Relaxed structures: Cmcm NbB(111) on Pnma IrGe(011)

2 cells of NbB(111) on 1 of IrGe(011), with [11-2] along [100]; the film is strained by −0.4% and −2.5% in the plane and +0.7% along its normal. The learned potential PET-MAD placed the film on the substrate, for up to three pairs of terminations. DFT then relaxed up to 6 Å on each side of the interface, with the rest of the substrate held and the rest of the film rigid, and the same atoms of each slab alone.

The interface (24 B, 16 Ge, 16 Ir and 24 Nb atoms), relaxed in r2SCAN+rVV10:
80
Lattice="5.5598 0 0 0 7.1922 0 0 0 38.4" pbc="T T F"
Ge 1.787 0.147 7.125
Ge 0.987 3.742 7.13
Ir 2.807 2.227 7.86
Ir 5.53 5.827 7.859
Ir 0.039 1.685 8.024
Ir 2.739 5.284 8.02
Ge 3.849 0.164 8.907
Ge 4.484 3.762 8.904
Ge 1.672 1.913 9.987
Ge 1.108 5.513 9.984
Ir 5.558 0.345 10.881
Ir 2.778 3.94 10.881
Ir 5.553 3.509 11.137
Ir 2.785 7.103 11.141
Ge 3.842 1.949 12.024
Ge 4.497 5.545 12.024
Ge 1.049 0.087 13.077
Ge 1.729 3.662 13.073
Ir 2.768 5.72 13.942
Ir 0.013 2.145 13.976
Ir 2.811 1.635 14.244
Ir 5.542 5.242 14.254
Ge 3.817 3.708 15.107
Ge 4.539 0.125 15.156
Ge 1.129 1.937 16.141
Ge 1.708 5.572 16.117
Ir 2.815 0.413 17.142
Ir 0.126 4.04 17.213
Ir 2.867 3.29 17.471
Ir 0.109 7.001 17.465
Ge 3.726 5.483 17.776
Ge 4.814 1.948 18.102
B 0.283 5.749 19.426
B 2.982 2.153 19.489
Nb 1.104 3.55 19.62
Nb 3.843 7.131 19.735
Nb 1.111 0.682 20.028
Nb 3.883 4.295 20.101
B 4.717 2.073 20.331
B 1.921 5.646 20.297
B 4.843 0.787 21.67
B 2.049 4.382 21.669
Nb 0.095 5.75 21.835
Nb 2.867 2.149 21.85
Nb 0.127 2.918 22.315
Nb 2.89 6.509 22.317
B 0.946 0.685 22.49
B 3.724 4.279 22.506
B 3.833 3.001 23.872
B 1.045 6.596 23.875
Nb 4.658 0.771 24.071
Nb 1.872 4.367 24.072
Nb 1.896 1.539 24.538
Nb 4.676 5.135 24.538
B 5.502 2.901 24.725
B 2.722 6.497 24.725
B 0.057 1.618 26.098
B 2.837 5.214 26.098
Nb 3.659 2.979 26.285
Nb 0.879 6.575 26.285
Nb 3.68 0.152 26.755
Nb 0.9 3.748 26.755
B 1.72 1.52 26.941
B 4.5 5.116 26.941
B 1.845 0.225 28.319
B 4.625 3.821 28.319
Nb 5.448 1.593 28.525
Nb 2.668 5.189 28.525
Nb 2.696 2.361 28.957
Nb 5.476 5.957 28.957
B 3.521 0.129 29.171
B 0.741 3.726 29.171
B 0.858 2.427 30.639
B 3.638 6.023 30.639
Nb 1.691 0.191 30.661
Nb 4.471 3.787 30.661
Nb 4.455 0.927 31.196
Nb 1.675 4.523 31.196
B 2.558 2.352 31.282
B 5.338 5.948 31.282

The slab of Pnma IrGe(011) alone (16 Ge and 16 Ir atoms), relaxed in r2SCAN+rVV10:
32
Lattice="5.5598 0 0 0 7.1922 0 0 0 24" pbc="T T F"
Ge 1.787 0.147 6.553
Ge 0.987 3.742 6.557
Ir 2.807 2.227 7.288
Ir 5.53 5.827 7.287
Ir 2.739 5.284 7.448
Ir 0.039 1.685 7.452
Ge 3.849 0.164 8.335
Ge 4.484 3.762 8.332
Ge 1.672 1.913 9.415
Ge 1.108 5.513 9.412
Ir 5.558 0.345 10.309
Ir 2.778 3.94 10.309
Ir 5.553 3.509 10.565
Ir 2.785 7.103 10.569
Ge 3.842 1.949 11.452
Ge 4.497 5.545 11.452
Ge 1.075 0.093 12.499
Ge 1.703 3.693 12.499
Ir 5.554 2.128 13.427
Ir 2.785 5.724 13.432
Ir 2.773 1.692 13.64
Ir 0.005 5.287 13.642
Ge 4.465 0.132 14.569
Ge 3.876 3.724 14.571
Ge 1.084 1.962 15.649
Ge 1.69 5.556 15.651
Ir 2.814 0.437 16.497
Ir 5.524 4.031 16.505
Ir 2.736 3.49 16.707
Ir 0.042 7.09 16.706
Ge 4.553 1.973 17.404
Ge 3.784 5.569 17.397

The strained slab of Cmcm NbB(111) alone (24 B and 24 Nb atoms), relaxed in r2SCAN+rVV10:
48
Lattice="5.5598 0 0 0 7.1922 0 0 0 25.6" pbc="T T F"
B 3.069 2.152 6.938
B 0.289 5.748 6.938
Nb 1.165 3.558 7.019
Nb 3.944 7.154 7.019
Nb 1.169 0.71 7.551
B 4.773 2.074 7.559
Nb 3.948 4.306 7.551
B 1.993 5.67 7.559
B 4.87 0.764 9.042
B 2.09 4.361 9.042
Nb 2.92 2.14 9.252
Nb 0.14 5.736 9.252
Nb 0.164 2.897 9.685
Nb 2.944 6.494 9.685
B 0.989 0.673 9.903
B 3.769 4.27 9.903
B 3.886 2.98 11.268
B 1.106 6.576 11.268
Nb 4.702 0.747 11.458
Nb 1.922 4.343 11.458
Nb 1.946 1.517 11.927
Nb 4.726 5.113 11.927
B 5.551 2.879 12.114
B 2.771 6.475 12.114
B 0.106 1.596 13.486
B 2.886 5.192 13.486
Nb 3.708 2.957 13.674
Nb 0.928 6.553 13.674
Nb 3.73 0.13 14.144
Nb 0.95 3.727 14.144
B 1.769 1.498 14.329
B 4.549 5.094 14.329
B 1.894 0.203 15.708
B 4.674 3.799 15.708
Nb 5.498 1.571 15.914
Nb 2.718 5.167 15.914
Nb 2.746 2.339 16.346
Nb 5.526 5.935 16.346
B 3.57 0.107 16.559
B 0.79 3.704 16.559
Nb 1.74 0.169 18.05
B 0.908 2.405 18.028
Nb 4.52 3.765 18.05
B 3.688 6.001 18.028
Nb 4.505 0.904 18.585
Nb 1.725 4.501 18.585
B 2.608 2.33 18.671
B 5.388 5.926 18.671
